Relaxed surfaces of FeCr2Se4 (C2/m)

Miller indices refer to the conventional cell with roughly a = 13.0 Å, b = 3.7 Å, c = 6.4 Å, beta = 119.2°. A slab's termination, or an adsorbate's site, needn't be the most stable one. Unless it was free, the lattice is the bulk crystal's, which may come from another functional.

A (100) slab (16 Cr, 8 Fe and 32 Se atoms), relaxed in r2SCAN:
56
Lattice="7.2996 0 0 0 12.5807 0 0 0 26.1263" pbc="T T F"
Fe 1.825 3.193 7.683
Fe 5.475 9.484 7.683
Se 1.825 0.966 8.584
Se 5.475 0.981 8.58
Se 1.825 7.271 8.58
Se 5.475 7.257 8.584
Se 3.71 4.133 8.711
Se 7.239 4.133 8.711
Se 0.06 10.423 8.711
Se 3.589 10.423 8.711
Cr 3.704 0.031 10.021
Cr 7.245 0.031 10.021
Cr 0.055 6.321 10.021
Cr 3.595 6.321 10.021
Cr 5.475 2.926 10.118
Cr 1.825 9.216 10.118
Cr 1.825 2.967 10.256
Cr 5.475 9.258 10.256
Se 5.475 5.168 11.435
Se 1.825 11.458 11.435
Se 1.825 5.18 11.494
Se 5.475 11.47 11.494
Se 3.672 1.992 11.599
Se 7.277 1.992 11.599
Se 0.022 8.282 11.599
Se 3.628 8.282 11.599
Fe 3.74 6.173 13.063
Fe 7.209 6.173 13.063
Fe 0.091 12.463 13.063
Fe 3.559 12.463 13.063
Se 0.022 4.063 14.527
Se 3.628 4.063 14.527
Se 3.672 10.354 14.527
Se 7.277 10.354 14.527
Se 5.475 0.875 14.632
Se 1.825 7.166 14.632
Se 1.825 0.888 14.691
Se 5.475 7.178 14.691
Cr 5.475 3.088 15.87
Cr 1.825 9.378 15.87
Cr 1.825 3.129 16.008
Cr 5.475 9.42 16.008
Cr 0.055 6.024 16.105
Cr 3.595 6.024 16.105
Cr 3.704 12.315 16.105
Cr 7.245 12.315 16.105
Se 0.06 1.922 17.416
Se 3.589 1.922 17.416
Se 3.71 8.213 17.416
Se 7.239 8.213 17.416
Se 1.825 5.074 17.546
Se 5.475 5.089 17.542
Se 1.825 11.379 17.542
Se 5.475 11.364 17.546
Fe 5.475 2.862 18.443
Fe 1.825 9.152 18.443

A (201) slab (16 Cr, 8 Fe and 32 Se atoms), relaxed in r2SCAN:
56
Lattice="7.2996 0 0 1.8249 11.1904 0 0 0 27.598" pbc="T T F"
Se 1.822 8.505 7.244
Se 5.473 8.532 7.284
Fe 1.822 10.887 7.622
Cr 3.699 7.076 8.19
Cr 7.246 7.077 8.192
Se 5.472 5.329 8.586
Se 1.822 5.364 8.557
Se 1.874 0.038 9.007
Se 5.42 0.038 9.006
Cr 5.471 9.484 9.603
Cr 1.822 9.446 9.754
Fe 3.595 5.336 10.432
Fe 7.351 5.345 10.437
Se 3.671 7.937 10.456
Se 7.273 7.939 10.457
Se 3.648 2.785 10.577
Se 7.3 2.786 10.565
Cr 1.813 1.229 11.287
Cr 5.489 1.231 11.284
Se 1.827 10.686 11.932
Se 5.476 10.691 11.877
Se 1.825 5.336 12.373
Se 5.475 5.338 12.361
Cr 3.653 3.62 12.957
Cr 7.297 3.616 12.955
Se 1.83 2.042 13.657
Se 5.474 2.036 13.658
Fe 3.706 10.674 13.796
Fe 7.243 10.674 13.802
Se 3.651 8.121 13.94
Se 7.294 8.115 13.941
Cr 1.827 6.541 14.643
Cr 5.472 6.537 14.641
Se 3.649 4.819 15.237
Se 7.3 4.822 15.225
Se 1.823 10.662 15.666
Se 5.473 10.657 15.721
Cr 3.635 8.926 16.314
Cr 7.312 8.929 16.311
Se 1.825 7.371 17.033
Se 5.476 7.373 17.021
Se 1.852 2.218 17.141
Se 5.454 2.221 17.143
Fe 1.773 4.812 17.161
Fe 5.53 4.821 17.166
Cr 7.303 0.712 17.844
Cr 3.653 0.673 17.995
Se 3.704 10.119 18.592
Se 7.25 10.119 18.591
Se 3.652 4.829 19.012
Se 7.302 4.793 19.041
Cr 1.879 3.08 19.406
Cr 5.426 3.081 19.408
Fe 1.827 10.461 19.976
Se 3.652 1.625 20.314
Se 7.302 1.653 20.354

A (101) slab (20 Cr, 10 Fe and 40 Se atoms), relaxed in r2SCAN with the first 18 atoms held:
70
Lattice="3.6498 0 0 0 34.7321 0 0 0 23.6027" pbc="T T F"
Se 1.825 0.746 10.026
Se 1.825 18.112 10.026
Se 0 6.669 11.431
Se 0 24.035 11.431
Se 0 15.216 11.513
Se 0 32.583 11.513
Cr 1.825 4.996 11.828
Fe 0 9.199 11.801
Cr 1.825 13.402 11.774
Cr 1.825 22.363 11.828
Fe 0 26.565 11.801
Cr 1.825 30.768 11.774
Se 0 3.182 12.089
Se 0 20.548 12.089
Se 0 11.729 12.172
Se 0 29.095 12.172
Se 1.825 0.286 13.576
Se 1.825 17.652 13.576
Se 0 2.186 7.091
Se 0 19.552 7.091
Se 0 6.981 7.177
Se 0 24.347 7.177
Se 0 10.375 7.268
Se 0 27.741 7.268
Cr 1.825 0.496 7.638
Cr 1.825 8.694 7.641
Cr 1.825 17.862 7.638
Cr 1.825 26.06 7.641
Se 0 16.091 7.679
Se 0 33.457 7.679
Fe 0 4.688 7.776
Fe 0 22.054 7.776
Se 1.825 13.027 9.247
Se 1.825 30.393 9.247
Se 1.825 4.258 9.417
Se 1.825 21.624 9.417
Fe 1.825 15.575 9.542
Fe 1.825 32.941 9.542
Cr 0 2.429 9.641
Cr 0 11.314 9.64
Cr 0 19.795 9.641
Cr 0 28.68 9.64
Se 1.825 9.501 9.973
Se 1.825 26.867 9.973
Se 1.825 8.897 13.63
Se 1.825 26.263 13.63
Cr 0 7.084 13.963
Cr 0 15.969 13.961
Cr 0 24.45 13.963
Cr 0 33.335 13.961
Fe 1.825 2.823 14.061
Fe 1.825 20.189 14.061
Se 1.825 14.14 14.186
Se 1.825 31.506 14.186
Se 1.825 5.371 14.355
Se 1.825 22.737 14.355
Fe 0 13.71 15.826
Fe 0 31.076 15.826
Se 0 2.307 15.924
Se 0 19.673 15.924
Cr 1.825 0.536 15.965
Cr 1.825 9.704 15.961
Cr 1.825 17.902 15.965
Cr 1.825 27.07 15.961
Se 0 8.023 16.335
Se 0 25.389 16.335
Se 0 11.417 16.426
Se 0 28.784 16.426
Se 0 16.213 16.512
Se 0 33.579 16.512
